Relaxed surfaces of ZrAuAg (Cmcm)

Miller indices refer to the conventional cell with roughly a = 5.0 Å, b = 8.8 Å, c = 5.0 Å. A slab's termination, or an adsorbate's site, needn't be the most stable one. Unless it was free, the lattice is the bulk crystal's, which may come from another functional.

A (001) slab with H added as an adsorbate (4 Ag, 4 Au, 1 H and 4 Zr atoms), relaxed in RPBE with the first 6 atoms held:
13
Lattice="5.1069 0 0 -2.5535 4.5103 0 0 0 22.6832" pbc="T T F"
Ag 2.553 3.978 6.138
Au 2.553 0.957 6.215
Zr 0 2.471 6.329
Zr 2.553 2.178 8.711
Ag 0 0.674 8.832
Au 0 3.674 8.871
Au 2.579 0.823 11.306
Ag 2.602 3.844 11.356
Zr 0.023 2.338 11.469
Zr 2.577 2.1 13.844
Ag -0.035 0.58 14.056
Au 0.072 3.52 14.059
H -1.681 3.651 14.973

A (001) slab with H added as an adsorbate (4 Ag, 4 Au, 1 H and 4 Zr atoms), relaxed in RPBE with the first 6 atoms held:
13
Lattice="5.1069 0 0 -2.5535 4.5103 0 0 0 22.6832" pbc="T T F"
Ag 2.553 3.978 6.138
Au 2.553 0.957 6.215
Zr 0 2.471 6.329
Zr 2.553 2.178 8.711
Ag 0 0.674 8.832
Au 0 3.674 8.871
Ag 2.553 3.823 11.342
Au 2.553 0.802 11.363
Zr 0 2.304 11.435
Zr 2.553 2.113 13.865
Ag 0 0.63 14.007
Au 0 3.594 13.958
H 2.553 0.483 15.124

A (001) slab (4 Ag, 4 Au and 4 Zr atoms), relaxed in RPBE with the first 6 atoms held:
12
Lattice="5.1069 0 0 -2.5535 4.5103 0 0 0 22.6832" pbc="T T F"
Ag 2.553 3.978 6.138
Au 2.553 0.957 6.215
Zr 0 2.471 6.329
Zr 2.553 2.178 8.711
Ag 0 0.674 8.832
Au 0 3.674 8.871
Au 2.929 0.808 11.302
Ag 2.925 3.809 11.328
Zr 0.355 2.301 11.46
Zr 2.982 2.001 13.834
Ag 0.429 0.497 14.032
Au 0.429 3.519 13.964
